Relaxed structures from a DFT study of these cases:
- an O vacancy with added S near the interface of amorphous SiO2 on amorphous InGaZnO4 (model 2)
- an O vacancy near the interface of amorphous SiO2 on amorphous InGaZnO4 (model 2)

They can include metastable forms and reference structures, such as a clean host or a free molecule. Learned potentials proposed many of the starting structures, and made any amorphous part.

A periodic cell (Ga20In20O149SSi35Zn20, charge +2), relaxed in r2SCAN:
245
Lattice="11 0 0 0 11 0 0 0 26.7144" pbc="T T T"
In 10.983 9.019 0.025
In 8.417 5.858 0.117
O 3.502 9.012 0.142
Zn 9.028 1.157 0.222
O 7.001 1.5 0.168
Zn 10.738 3.524 0.578
O 7.224 4 0.571
O 6.662 6.929 0.749
Zn 5.884 0.203 0.91
O 6.751 9.498 0.904
O 9.728 10.524 0.968
Ga 2.543 10.479 1.075
Zn 2.663 7.514 1.215
O 9.708 7.767 1.238
Zn 2.377 2.507 1.699
O 3.94 6.186 1.711
O 4.235 0.023 1.756
O 9.592 2.409 1.823
O 1.445 9.14 1.809
O 1.057 4.05 1.982
O 1.633 0.807 2.141
O 9.101 5.318 2.092
In 8.465 9.194 2.213
Zn 10.715 6.57 2.327
Zn 10.585 0.665 2.408
In 7.9 3.426 2.549
In 5.706 6.629 2.594
O 1.481 6.801 2.97
O 3.453 3.23 3.084
In 2.809 5.185 3.168
O 6.633 1.964 3.333
O 7.461 7.61 3.44
Ga 4.598 10.205 3.397
O 8.966 10.742 3.517
O 6.763 5.041 3.644
Ga 1.689 8.561 3.609
In 0.031 3.507 3.693
O 3.595 8.684 3.698
Ga 8.502 5.972 3.806
O 6.385 10.132 3.768
Zn 4.855 2.325 3.992
Zn 1.959 0.783 4.205
O 0.183 1.566 4.25
O 3.9 0.552 4.45
Ga 7.4 0.612 4.359
O 9.159 4.048 4.365
O 10.049 6.785 4.391
O 4.445 6.179 4.462
O 0.989 9.953 4.627
Zn 10.122 0.016 5.107
O 1.531 4.582 5.05
Zn 6.922 8.637 5.106
Ga 5.78 5.098 5.326
Ga 3.765 7.636 5.478
O 8.647 1.268 5.601
O 4.641 3.564 5.62
O 1.859 7.717 5.569
Ga 2.793 3.517 6.014
In 0.298 6.305 5.979
O 5.057 8.933 5.994
O 6.708 6.722 6.146
O 8.324 9.527 6.129
O 6.189 0.925 6.203
O 2.401 1.702 6.226
In 9.015 3.173 6.314
O 7.099 4.223 6.427
Ga 1.162 9.414 6.458
In 4.339 10.994 6.452
O 10.977 10.855 6.911
O 9.635 5.268 6.981
O 4.014 6.612 7.133
Zn 7.855 0.341 7.23
Zn 6.128 2.662 7.16
Ga 0.903 1.38 7.317
O 10.866 2.882 7.288
Ga 7.844 5.802 7.29
O 2.739 9.843 7.29
Zn 5.619 7.695 7.506
O 10.968 8.254 7.472
Ga 9.184 8.864 7.563
O 2.766 3.968 7.8
O 8.062 2.214 8.104
Zn 0 4.457 8.309
Ga 2.976 5.741 8.329
O 1.118 6.058 8.271
O 8.462 7.366 8.371
O 4.528 0.56 8.553
Zn 3.364 2.34 8.732
O 8.44 10.124 8.786
O 5.454 3.093 8.92
O 1.684 1.286 8.983
O 7.139 5.424 9.045
O 5.501 8.682 9.078
Ga 0.718 7.764 9.247
In 3.636 9.69 9.17
Ga 8.683 2.687 9.739
O 2.616 7.793 9.707
Ga 5.687 4.661 9.83
Ga 8.717 6.214 9.849
O 9.528 4.43 9.868
O 3.942 5.459 9.958
O 0.429 9.486 10.044
Zn 9.896 10.662 9.984
O 10.071 1.576 10.206
In 7.127 9.055 10.245
In 5.438 1.38 10.308
Ga 0.867 1.981 10.446
O 10.513 6.927 10.483
O 3.695 2.43 10.702
O 1.366 3.767 10.678
Zn 0.046 5.048 11.028
O 7.419 2.227 11.074
O 3.51 10.489 11.096
Ga 3.604 7.103 11.216
O 7.933 7.206 11.223
O 6.167 10.67 11.336
Ga 3.145 4.053 11.363
O 8.771 9.845 11.53
O 5.89 4.785 11.667
In 1.577 9.971 11.689
O 5.266 7.827 11.841
O 1.089 1.03 11.988
O 2.883 5.724 12.305
In 7.737 0.521 12.443
In 9.537 8.101 12.394
O 2.722 8.292 12.493
Zn 6.787 3.42 12.662
In 4.535 9.641 12.723
In 6.637 6.456 12.785
O 3.483 3.33 13.089
S 10.695 5.699 13.106
O 0.27 9.018 13.287
Zn 1.607 7.015 13.437
In 2.246 1.699 13.519
O 6.233 1.824 13.505
O 7.788 4.817 13.661
O 9.111 0.922 13.825
O 2.334 10.577 13.88
O 10.366 4.318 13.951
O 8.164 7.571 13.959
In 3.518 4.979 14.276
O 5.562 10.504 14.267
O 5.223 6.277 14.414
Si 1.038 9.83 14.536
Si 5.639 1.028 14.8
Si 8.904 4.43 14.775
Si 9.497 0.128 15.154
O 4.127 1.543 15.216
O 1.873 2.83 15.191
O 2.236 6.35 15.242
O 8.719 9.71 15.159
O 0.103 10.943 15.188
O 8.377 3.08 15.417
Si 8.061 8.284 15.436
Si 5.236 7.264 15.732
O 3.951 8.243 15.691
O 1.373 8.741 15.663
O 6.484 8.241 15.772
O 9.359 5.411 15.956
O 6.564 1.33 16.109
Si 3.158 2.538 16.088
O 3.988 3.998 16.215
Si 2.492 7.696 16.155
O 9.12 0.863 16.536
Si 7.988 1.997 16.553
O 8.739 7.665 16.766
O 5.121 6.251 16.989
Si 9.127 6.205 17.345
O 2.822 1.973 17.515
Si 4.662 4.798 17.514
O 2.462 7.557 17.738
O 8.074 2.694 17.999
O 5.885 3.917 18.004
O 7.992 5.41 18.178
O 10.412 6.348 18.298
O 0.557 0.825 18.433
Si 7.369 3.989 18.654
O 3.57 4.892 18.666
Si 1.826 1.812 18.769
O 1.272 3.243 19.26
Si 2.521 7.954 19.316
O 9.785 9.783 19.347
Si 10.733 0.088 19.634
O 2.939 9.489 19.556
O 2.808 1.133 19.858
Si 10.789 6.621 19.865
O 1.082 7.576 19.917
O 3.605 7.058 20.089
O 7.366 3.868 20.25
Si 3.738 5.461 20.194
O 9.796 1.17 20.412
Si 2.492 10.703 20.546
O 0.053 5.181 20.572
O 9.632 7.473 20.614
Si 1.177 4.011 20.689
O 5.205 5.202 20.737
Si 9.212 9.032 20.715
O 0.894 10.605 20.671
O 2.587 4.734 21.048
O 7.618 9.096 21.036
Si 6.428 4.442 21.448
O 0.918 2.857 21.79
Si 9.292 0.642 21.871
O 9.75 10.039 21.921
O 7.672 0.585 21.978
O 3.146 10.705 21.992
O 5.798 3.213 22.277
O 7.228 5.487 22.346
O 5.553 9.903 22.348
Si 7.143 10.054 22.287
O 9.963 1.565 23.006
Si 4.328 10.657 23.067
Si 0.408 2.279 23.205
O 9.562 5.02 23.42
O 8.732 7.435 23.388
O 4.875 1.093 23.559
Si 8.198 5.906 23.567
Si 5.282 2.641 23.675
O 7.754 9.764 23.769
O 1.345 1.227 24.031
O 3.924 3.388 24.214
O 0.439 3.503 24.241
O 0.905 6.022 24.275
Si 8.809 8.697 24.399
O 3.762 9.88 24.354
Si 10.735 4.917 24.5
O 6.45 2.898 24.782
O 3.205 7.304 24.813
O 10.26 9.193 24.826
O 7.529 5.666 24.988
Si 2.021 6.359 25.394
O 5.553 8.356 25.425
Si 3.96 8.639 25.354
Si 1.192 1.252 25.656
Si 3.438 3.527 25.743
O 8.127 8.21 25.82
O 2.692 4.944 25.95
O 10.216 4.931 26.059
O 10.781 1.828 26.207
O 2.378 2.335 26.269
O 1.511 10.786 26.255
Si 6.361 2.962 26.399
Si 6.687 8.267 26.542
O 1.276 7.146 26.599
O 4.742 3.195 26.705

A periodic cell (Ga20In20O149SSi35Zn20, charge +2), relaxed in r2SCAN:
245
Lattice="11 0 0 0 11 0 0 0 26.7144" pbc="T T T"
In 8.37 5.745 0.052
In 0.001 9.05 0.079
Zn 9.015 1.189 0.225
O 6.983 1.455 0.178
O 3.532 9.043 0.179
Zn 10.737 3.53 0.599
O 7.23 3.948 0.556
O 6.718 6.895 0.758
Zn 5.877 0.145 0.919
O 6.801 9.474 0.906
O 9.739 10.589 1.048
Ga 2.559 10.521 1.112
Zn 2.656 7.567 1.244
O 9.753 7.884 1.355
Zn 2.353 2.551 1.697
O 3.946 6.234 1.688
O 4.237 0.061 1.797
O 9.554 2.429 1.803
O 1.444 9.193 1.827
O 1.03 4.079 2.01
O 9.087 5.355 2.079
O 1.634 0.849 2.201
Zn 10.706 6.57 2.34
In 8.452 9.237 2.296
Zn 10.558 0.748 2.467
In 7.895 3.448 2.583
In 5.719 6.645 2.583
O 1.491 6.851 2.924
O 3.48 3.295 3.013
In 2.823 5.239 3.173
O 6.611 2.029 3.398
O 7.462 7.641 3.464
Ga 4.588 10.257 3.453
O 8.976 10.854 3.545
O 6.763 5.073 3.643
Ga 1.621 8.602 3.643
O 3.534 8.764 3.706
In 0.056 3.613 3.776
Ga 8.5 5.995 3.825
O 6.399 10.193 3.751
Zn 4.814 2.393 4.014
O 0.137 1.624 4.229
Zn 1.932 0.865 4.301
O 9.148 4.066 4.397
O 4.443 6.244 4.409
O 10.076 6.737 4.424
O 3.883 0.611 4.501
Ga 7.341 0.691 4.454
O 0.894 10.025 4.63
O 1.535 4.661 5.058
Zn 6.906 8.662 5.124
Zn 10.069 0.015 5.175
Ga 5.747 5.148 5.327
Ga 3.722 7.71 5.429
O 1.793 7.786 5.531
O 4.59 3.634 5.612
O 8.666 1.315 5.67
O 5.053 9.001 5.942
O 8.393 9.544 6.035
Ga 2.767 3.638 6.09
In 0.245 6.335 6.124
O 6.657 6.74 6.146
O 6.216 0.962 6.207
O 2.302 1.831 6.182
In 9.039 3.265 6.405
O 7.059 4.238 6.405
In 4.361 0.028 6.499
Ga 1.105 9.467 6.467
O 10.984 10.972 6.921
O 3.96 6.675 7.01
O 9.566 5.306 7.119
Zn 6.123 2.714 7.227
O 2.705 9.905 7.239
Zn 7.864 0.405 7.309
Ga 7.759 5.808 7.336
Ga 0.885 1.501 7.374
O 10.871 3.019 7.425
Zn 5.546 7.731 7.489
O 10.892 8.32 7.452
Ga 9.071 8.839 7.563
O 2.789 4.109 7.861
O 7.996 2.284 8.116
O 1.065 6.098 8.202
Ga 2.964 5.949 8.344
O 8.27 7.399 8.372
O 4.439 0.659 8.545
Zn 0.025 4.49 8.691
O 8.355 10.133 8.734
Zn 3.363 2.523 8.829
O 1.708 1.422 9.023
O 5.407 3.097 8.979
O 5.402 8.79 9
O 7.199 5.275 9.075
Ga 0.666 7.82 9.248
In 3.519 9.755 9.158
O 2.578 7.775 9.546
Ga 8.567 2.681 9.803
O 4.169 5.766 9.779
Ga 5.664 4.675 9.918
Ga 8.727 6.186 9.858
O 0.465 9.588 10.009
Zn 9.804 10.611 9.975
O 9.981 1.534 10.086
O 9.458 4.359 10.15
O 10.364 7.063 10.321
In 6.978 8.967 10.292
In 5.274 1.371 10.412
Ga 0.728 1.974 10.451
O 3.694 2.696 10.802
O 1.043 3.807 10.755
O 3.459 10.644 11.025
O 7.338 2.151 11.111
Ga 3.728 7.111 11.087
O 7.882 7.175 11.176
O 6.044 10.649 11.297
O 8.662 9.836 11.454
Ga 2.721 3.958 11.635
O 5.946 4.768 11.742
In 1.545 10.147 11.71
O 5.32 7.907 11.8
Zn 10.471 4.333 11.888
O 0.907 1.135 12.052
O 3.074 5.709 12.236
In 9.589 8.147 12.249
O 2.742 8.319 12.257
In 7.541 0.392 12.514
Zn 6.916 3.403 12.695
In 4.395 9.692 12.72
In 6.693 6.449 12.774
S 10.733 6.164 13.148
Zn 1.731 7.047 13.241
O 0.264 9.201 13.221
O 2.582 3.431 13.388
O 6.169 1.868 13.531
O 10.247 3.236 13.614
O 8.079 4.69 13.612
O 8.07 7.729 13.796
O 2.416 10.563 13.776
O 8.924 0.544 13.918
In 1.007 2.03 13.904
O 5.639 10.487 14.135
In 3.567 5.003 14.284
O 5.318 6.257 14.409
Si 1.125 9.884 14.457
Si 9.148 3.951 14.628
Si 5.6 0.979 14.783
O 0.172 0.073 15.059
O 2.32 6.462 15.116
O 4.132 1.496 15.238
Si 9.53 10.902 15.234
Si 8.176 8.071 15.383
O 8.236 2.928 15.485
O 9.112 9.371 15.48
O 4.071 8.286 15.62
O 1.446 8.842 15.635
O 1.666 2.511 15.726
Si 5.326 7.261 15.729
O 9.931 4.803 15.798
O 6.63 8.168 15.877
O 6.556 1.065 16.094
Si 2.579 7.776 16.057
Si 3.177 2.394 16.171
O 3.935 3.945 16.166
O 8.831 7.001 16.364
O 9.155 0.71 16.568
Si 7.939 1.766 16.567
O 5.084 6.219 16.944
Si 9.441 5.704 17.078
Si 4.67 4.744 17.448
O 2.558 7.581 17.636
O 3.163 1.925 17.696
O 5.94 3.906 17.892
O 8.319 4.941 17.946
O 7.908 2.325 18.074
O 10.568 6.178 18.136
O 0.743 0.773 18.431
Si 7.407 3.77 18.569
O 3.625 4.833 18.645
Si 2.011 1.762 18.818
Si 2.573 7.937 19.218
O 1.39 3.183 19.265
O 9.855 9.774 19.279
O 2.992 9.466 19.504
Si 10.845 0.048 19.589
Si 10.847 6.55 19.704
O 1.119 7.537 19.771
O 2.878 1.089 20.011
O 3.641 7.041 20.012
Si 3.787 5.45 20.149
O 7.369 3.835 20.173
O 9.914 1.131 20.38
O 9.672 7.418 20.43
O 0.115 5.149 20.496
Si 9.276 8.981 20.621
Si 2.545 10.611 20.57
Si 1.248 3.995 20.66
O 5.253 5.23 20.714
O 0.947 10.508 20.661
O 2.646 4.738 21.033
O 7.685 9.041 20.991
Si 6.483 4.453 21.382
Si 9.388 0.582 21.82
O 0.973 2.877 21.8
O 7.766 0.535 21.936
O 9.807 9.965 21.863
O 3.168 10.492 22.029
O 7.337 5.5 22.239
Si 7.226 10.009 22.242
O 5.856 3.27 22.282
O 5.634 9.886 22.342
O 10.042 1.504 22.973
Si 4.391 10.622 23.049
Si 0.459 2.266 23.192
O 4.861 1.117 23.422
O 9.606 4.968 23.406
O 8.853 7.396 23.396
Si 8.257 5.879 23.506
Si 5.293 2.646 23.634
O 7.812 9.708 23.74
O 1.389 1.223 24.048
O 3.94 3.384 24.211
O 0.472 3.478 24.255
O 0.922 6.018 24.297
Si 8.866 8.667 24.398
O 3.895 9.931 24.421
Si 10.769 4.893 24.497
O 6.444 2.83 24.779
O 3.201 7.357 24.835
O 7.524 5.629 24.9
O 10.284 9.224 24.878
Si 2.035 6.384 25.41
Si 4.002 8.658 25.39
O 5.581 8.307 25.473
Si 1.203 1.274 25.665
Si 3.452 3.542 25.736
O 8.177 8.151 25.814
O 2.727 4.97 25.95
O 10.22 4.917 26.052
O 10.784 1.832 26.221
O 2.373 2.37 26.286
O 1.527 10.819 26.297
Si 6.349 2.91 26.391
O 1.281 7.165 26.618
Si 6.746 8.234 26.552
O 4.745 3.189 26.703

A periodic cell (Ga20In20O149SSi35Zn20, charge +2), relaxed in r2SCAN:
245
Lattice="11 0 0 0 11 0 0 0 26.7144" pbc="T T T"
In 8.377 5.747 0.048
In 0.005 9.041 0.066
Zn 9.015 1.178 0.213
O 6.984 1.454 0.168
O 3.535 9.027 0.178
Zn 10.736 3.519 0.592
O 7.226 3.948 0.552
O 6.72 6.893 0.75
Zn 5.878 0.143 0.905
O 6.8 9.47 0.899
O 9.74 10.576 1.037
Ga 2.563 10.507 1.105
Zn 2.661 7.553 1.239
O 9.755 7.867 1.333
Zn 2.353 2.533 1.688
O 3.95 6.217 1.674
O 4.242 0.05 1.787
O 9.556 2.411 1.791
O 1.447 9.181 1.822
O 1.032 4.064 2.003
O 9.096 5.343 2.059
O 1.635 0.833 2.193
Zn 10.721 6.557 2.313
In 8.456 9.218 2.282
Zn 10.559 0.729 2.459
In 7.896 3.432 2.565
In 5.72 6.635 2.572
O 1.501 6.837 2.918
O 3.488 3.277 2.995
In 2.829 5.219 3.158
O 6.619 2.008 3.386
Ga 4.598 10.242 3.441
O 7.468 7.628 3.452
O 8.988 10.83 3.533
O 6.767 5.06 3.625
Ga 1.638 8.592 3.634
O 3.552 8.744 3.691
O 6.407 10.171 3.746
In 0.066 3.588 3.772
Ga 8.507 5.982 3.798
Zn 4.82 2.372 3.995
O 0.138 1.599 4.22
Zn 1.935 0.842 4.293
Ga 7.341 0.667 4.443
O 9.148 4.047 4.36
O 4.449 6.229 4.395
O 10.086 6.732 4.381
O 3.889 0.593 4.486
O 0.908 10.008 4.628
O 1.554 4.636 5.038
Zn 6.917 8.648 5.121
Zn 10.072 10.985 5.173
Ga 5.749 5.134 5.308
Ga 3.744 7.695 5.423
O 1.817 7.781 5.519
O 4.599 3.613 5.593
O 8.658 1.275 5.659
O 5.058 8.993 5.945
O 8.409 9.528 6.03
Ga 2.779 3.604 6.081
In 0.273 6.338 6.059
O 6.667 6.733 6.122
O 6.212 0.95 6.204
O 2.331 1.791 6.188
In 9.013 3.227 6.351
O 7.06 4.226 6.385
In 4.349 0.03 6.497
Ga 1.124 9.454 6.467
O 10.994 10.947 6.918
O 9.573 5.289 7.019
O 3.983 6.649 7
Zn 6.117 2.705 7.208
Zn 7.854 0.393 7.319
O 10.877 2.978 7.294
Ga 7.774 5.799 7.295
O 2.712 9.896 7.255
Ga 0.901 1.47 7.377
Zn 5.562 7.712 7.484
O 10.913 8.313 7.457
Ga 9.098 8.852 7.564
O 2.812 4.08 7.846
O 7.999 2.276 8.107
O 1.083 6.077 8.12
Ga 2.975 5.921 8.329
O 8.33 7.377 8.339
Zn 10.961 4.5 8.456
O 4.451 0.64 8.553
O 8.36 10.12 8.745
Zn 3.359 2.509 8.859
O 1.691 1.442 9.042
O 5.409 3.095 8.958
O 7.157 5.318 9.035
O 5.433 8.754 9.007
Ga 0.68 7.785 9.232
In 3.556 9.72 9.162
O 2.58 7.741 9.522
Ga 8.602 2.673 9.794
O 4.154 5.735 9.787
Ga 8.696 6.186 9.808
Ga 5.665 4.667 9.912
O 9.495 4.372 9.953
Zn 9.788 10.597 10.015
O 10.004 1.519 10.063
O 0.398 9.496 10.081
O 10.464 6.85 10.303
In 6.972 8.94 10.345
In 5.343 1.371 10.382
Ga 0.718 2.023 10.485
O 1.179 3.834 10.694
O 3.758 2.658 10.821
O 3.449 10.597 11.023
O 7.367 2.149 11.101
Ga 3.737 7.082 11.102
O 7.944 7.149 11.195
Zn 10.816 5.035 11.326
O 6.049 10.644 11.293
O 8.664 9.793 11.495
Ga 2.804 3.926 11.664
O 5.985 4.756 11.724
In 1.536 10.154 11.717
O 5.344 7.889 11.801
O 0.93 1.159 12.072
O 2.736 8.279 12.242
O 3.098 5.689 12.257
In 9.598 8.115 12.345
In 7.531 0.373 12.539
Zn 6.959 3.397 12.706
In 4.379 9.672 12.732
In 6.722 6.416 12.808
S 10.723 6.069 13.252
Zn 1.704 7.055 13.269
O 0.289 9.166 13.25
O 2.609 3.419 13.414
O 6.191 1.861 13.541
O 8.014 4.733 13.677
O 10.182 3.229 13.783
O 8.072 7.736 13.845
O 2.453 10.498 13.77
O 8.958 0.565 13.892
In 0.922 2.134 13.911
O 5.66 10.479 14.116
In 3.556 5.017 14.314
O 5.3 6.288 14.412
Si 1.148 9.882 14.478
Si 9.088 3.99 14.698
Si 5.619 0.965 14.79
O 0.192 0.081 15.043
O 2.31 6.477 15.144
Si 9.548 10.946 15.227
O 4.155 1.478 15.253
Si 8.165 8.111 15.43
O 8.108 3.001 15.538
O 9.083 9.429 15.496
O 1.679 2.497 15.729
Si 5.319 7.27 15.747
O 4.062 8.295 15.664
O 1.444 8.861 15.681
O 9.849 4.844 15.88
O 6.613 8.191 15.9
O 6.579 1.015 16.103
Si 2.571 7.784 16.094
Si 3.187 2.38 16.17
O 3.942 3.937 16.174
O 8.824 7.079 16.448
O 9.193 0.797 16.539
Si 7.923 1.79 16.582
O 5.099 6.206 16.949
Si 9.386 5.747 17.148
Si 4.664 4.738 17.46
O 3.164 1.92 17.7
O 2.547 7.574 17.67
O 5.909 3.881 17.937
O 8.25 4.993 18.009
O 7.901 2.329 18.098
O 10.536 6.184 18.195
O 0.738 0.774 18.44
Si 7.386 3.769 18.599
O 3.606 4.856 18.644
Si 2.008 1.766 18.818
O 1.387 3.188 19.267
Si 2.564 7.938 19.25
O 9.855 9.772 19.294
O 2.984 9.469 19.525
Si 10.839 0.053 19.598
Si 10.842 6.553 19.753
O 1.112 7.544 19.81
O 2.873 1.096 20.015
O 3.633 7.044 20.046
O 7.366 3.806 20.205
Si 3.785 5.451 20.154
O 9.902 1.135 20.384
O 0.124 5.15 20.536
O 9.672 7.423 20.482
Si 9.273 8.988 20.639
Si 2.537 10.622 20.581
Si 1.255 3.99 20.669
O 5.259 5.229 20.7
O 0.939 10.522 20.677
O 2.657 4.723 21.043
O 7.678 9.052 20.996
Si 6.472 4.448 21.391
Si 9.376 0.591 21.827
O 0.98 2.862 21.8
O 7.754 0.544 21.946
O 9.797 9.976 21.879
O 3.158 10.509 22.041
O 7.323 5.496 22.25
Si 7.216 10.017 22.246
O 5.826 3.271 22.285
O 5.624 9.89 22.344
O 10.033 1.513 22.978
Si 4.383 10.622 23.057
Si 0.459 2.26 23.191
O 4.859 1.111 23.447
O 9.602 4.967 23.405
O 8.846 7.396 23.394
Si 8.253 5.879 23.506
Si 5.28 2.645 23.64
O 7.801 9.709 23.744
O 1.386 1.213 24.044
O 3.926 3.38 24.214
O 0.476 3.474 24.251
O 0.921 6.014 24.293
Si 8.861 8.669 24.392
O 3.886 9.921 24.423
Si 10.768 4.888 24.491
O 6.439 2.841 24.776
O 3.203 7.342 24.834
O 7.525 5.63 24.903
O 10.282 9.225 24.868
Si 2.032 6.374 25.408
Si 4.001 8.646 25.387
O 5.582 8.3 25.464
Si 1.201 1.26 25.66
Si 3.444 3.533 25.74
O 8.178 8.152 25.81
O 10.223 4.908 26.048
O 2.716 4.959 25.956
O 10.783 1.82 26.213
O 2.369 2.356 26.285
O 1.527 10.805 26.291
Si 6.346 2.91 26.387
Si 6.746 8.231 26.544
O 1.28 7.157 26.615
O 4.741 3.181 26.703

A periodic cell (Ga20In20O149SSi35Zn20, charge +3, net moment 1 μB), relaxed in r2SCAN:
245
Lattice="11 0 0 0 11 0 0 0 26.7144" pbc="T T T"
O 4.742 3.18 -0.002
In 8.357 5.724 0.031
In 0.021 9.052 0.074
Zn 9.01 1.184 0.21
O 6.986 1.447 0.184
O 3.546 9.037 0.182
Zn 10.742 3.525 0.583
O 7.227 3.939 0.562
O 6.73 6.89 0.764
Zn 5.871 0.126 0.892
O 6.825 9.472 0.899
Ga 2.574 10.512 1.105
O 9.76 10.604 1.073
Zn 2.666 7.561 1.239
O 9.773 7.926 1.389
Zn 2.357 2.556 1.68
O 3.955 6.228 1.692
O 4.244 0.06 1.797
O 9.552 2.426 1.793
O 1.456 9.194 1.829
O 1.032 4.075 1.996
O 9.098 5.369 2.07
O 1.647 0.848 2.201
Zn 10.714 6.569 2.326
In 8.445 9.249 2.317
Zn 10.573 0.774 2.454
In 7.898 3.448 2.584
In 5.728 6.643 2.584
O 1.493 6.847 2.92
O 3.443 3.273 3.05
In 2.83 5.239 3.171
O 6.619 2.037 3.417
Ga 4.595 10.251 3.449
O 7.47 7.643 3.475
O 6.776 5.076 3.647
Ga 1.615 8.601 3.639
O 8.964 10.878 3.563
O 3.529 8.767 3.715
O 6.409 10.182 3.747
In 0.067 3.631 3.771
Ga 8.511 5.999 3.821
Zn 4.818 2.39 4.012
O 0.132 1.627 4.197
Zn 1.946 0.874 4.294
O 9.154 4.053 4.39
O 4.452 6.24 4.412
O 10.087 6.726 4.427
O 3.899 0.604 4.506
Ga 7.335 0.686 4.46
O 0.871 10.024 4.628
O 1.536 4.668 5.058
Zn 6.915 8.652 5.141
Zn 10.091 0.017 5.153
Ga 5.761 5.149 5.333
Ga 3.721 7.708 5.423
O 1.787 7.79 5.529
O 4.604 3.627 5.621
O 8.693 1.296 5.687
O 5.059 8.993 5.941
Ga 2.773 3.635 6.075
In 0.248 6.33 6.134
O 8.391 9.54 6.064
O 6.244 0.951 6.195
O 2.279 1.837 6.154
O 6.66 6.74 6.169
In 9.047 3.276 6.405
O 7.071 4.238 6.411
In 4.382 0.007 6.493
Ga 1.108 9.459 6.468
O 10.976 10.967 6.905
O 3.949 6.675 7.005
O 9.575 5.302 7.118
Zn 6.115 2.712 7.212
O 2.705 9.911 7.234
Zn 7.877 0.374 7.311
Ga 0.882 1.496 7.36
O 10.861 3.007 7.446
Ga 7.772 5.813 7.351
Zn 5.532 7.724 7.497
O 10.907 8.323 7.48
Ga 9.083 8.833 7.584
O 2.786 4.097 7.85
O 7.975 2.262 8.097
O 1.071 6.095 8.218
Ga 2.964 5.932 8.335
O 8.313 7.384 8.402
O 4.449 0.666 8.527
Zn 0.057 4.471 8.721
Zn 3.361 2.51 8.808
O 8.351 10.121 8.757
O 1.718 1.381 9.001
O 5.413 3.098 8.972
O 5.395 8.8 8.995
O 7.193 5.288 9.084
In 3.513 9.771 9.157
Ga 0.678 7.812 9.269
O 2.581 7.796 9.561
Ga 8.549 2.657 9.785
O 4.162 5.768 9.772
Ga 5.657 4.678 9.914
Ga 8.723 6.171 9.89
Zn 9.787 10.613 10.004
O 9.979 1.532 10.073
O 9.429 4.33 10.147
O 0.428 9.563 10.059
In 6.965 8.967 10.296
In 5.262 1.378 10.408
Ga 0.741 1.939 10.424
O 10.393 7.016 10.362
O 1.027 3.781 10.711
O 3.683 2.716 10.778
O 3.446 10.674 11.02
O 7.324 2.147 11.102
Ga 3.733 7.119 11.084
O 7.899 7.193 11.197
O 6.025 10.654 11.292
O 8.629 9.865 11.482
Ga 2.702 3.982 11.609
O 5.943 4.776 11.734
In 1.545 10.141 11.727
O 5.334 7.912 11.789
Zn 10.399 4.139 11.872
O 0.878 1.124 12.041
O 3.069 5.724 12.228
In 9.535 8.215 12.319
O 2.772 8.349 12.263
In 7.497 0.411 12.535
Zn 6.915 3.414 12.682
In 4.411 9.711 12.702
S 10.806 6.158 12.791
In 6.686 6.444 12.777
Zn 1.741 7.111 13.263
O 0.286 9.136 13.265
O 2.561 3.442 13.358
O 6.139 1.902 13.525
O 10.274 3.25 13.637
O 8.11 4.686 13.572
O 8.11 7.652 13.838
O 2.382 10.595 13.783
O 8.914 0.581 13.905
In 1.038 2.003 13.9
O 5.642 10.519 14.122
In 3.531 5.01 14.283
O 5.295 6.257 14.398
Si 1.115 9.895 14.487
Si 9.155 3.975 14.632
Si 5.582 1.011 14.782
O 0.146 0.085 15.046
O 2.263 6.491 15.096
O 4.109 1.51 15.233
Si 9.504 10.927 15.222
Si 8.166 8.075 15.413
O 9.084 9.391 15.434
O 8.257 2.958 15.502
O 4.047 8.282 15.605
O 1.659 2.541 15.717
O 9.918 4.904 15.744
Si 5.307 7.264 15.718
O 1.444 8.882 15.683
O 6.605 8.183 15.843
O 6.545 1.105 16.082
Si 2.56 7.786 16.072
Si 3.165 2.412 16.179
O 3.924 3.962 16.165
O 8.812 7.065 16.455
O 9.132 0.715 16.564
Si 7.931 1.787 16.571
O 5.075 6.231 16.938
Si 9.445 5.731 17.085
Si 4.669 4.755 17.45
O 2.56 7.561 17.643
O 3.151 1.932 17.697
O 5.948 3.924 17.876
O 8.338 4.927 17.93
O 7.897 2.325 18.082
O 10.587 6.171 18.138
O 0.737 0.774 18.436
Si 7.41 3.778 18.567
O 3.628 4.835 18.648
Si 2.004 1.762 18.826
Si 2.573 7.934 19.227
O 1.386 3.185 19.271
O 9.853 9.772 19.283
O 2.99 9.465 19.499
Si 10.842 0.046 19.596
Si 10.851 6.548 19.711
O 1.119 7.538 19.779
O 2.878 1.087 20.012
O 3.643 7.041 20.019
O 7.37 3.845 20.168
Si 3.786 5.45 20.156
O 9.912 1.127 20.39
O 9.67 7.413 20.428
O 0.113 5.149 20.506
Si 9.276 8.977 20.623
Si 2.546 10.608 20.57
Si 1.246 3.995 20.667
O 5.25 5.227 20.721
O 0.948 10.506 20.665
O 2.645 4.737 21.038
O 7.685 9.034 20.998
Si 6.486 4.457 21.38
Si 9.389 0.573 21.831
O 0.972 2.878 21.808
O 9.808 9.956 21.87
O 7.768 0.525 21.956
O 3.17 10.487 22.029
O 7.347 5.511 22.223
O 5.872 3.273 22.289
Si 7.227 9.999 22.25
O 5.636 9.877 22.351
O 10.045 1.495 22.984
Si 4.392 10.618 23.049
Si 0.461 2.259 23.194
O 4.861 1.115 23.422
O 9.605 4.95 23.406
O 8.88 7.384 23.404
Si 8.265 5.875 23.489
Si 5.298 2.642 23.632
O 7.809 9.685 23.751
O 1.396 1.216 24.049
O 3.946 3.382 24.213
O 0.474 3.467 24.268
O 0.922 6.012 24.3
Si 8.877 8.657 24.4
O 3.901 9.929 24.426
Si 10.771 4.885 24.493
O 6.445 2.823 24.785
O 3.207 7.35 24.843
O 7.514 5.62 24.879
O 10.285 9.235 24.889
Si 2.037 6.378 25.411
Si 4.012 8.652 25.388
O 5.593 8.302 25.478
Si 1.208 1.265 25.662
Si 3.454 3.538 25.735
O 8.195 8.119 25.818
O 10.214 4.913 26.05
O 2.726 4.964 25.956
O 10.787 1.816 26.228
O 2.373 2.364 26.29
O 1.532 10.811 26.3
Si 6.345 2.9 26.394
O 1.282 7.16 26.622
Si 6.762 8.225 26.551
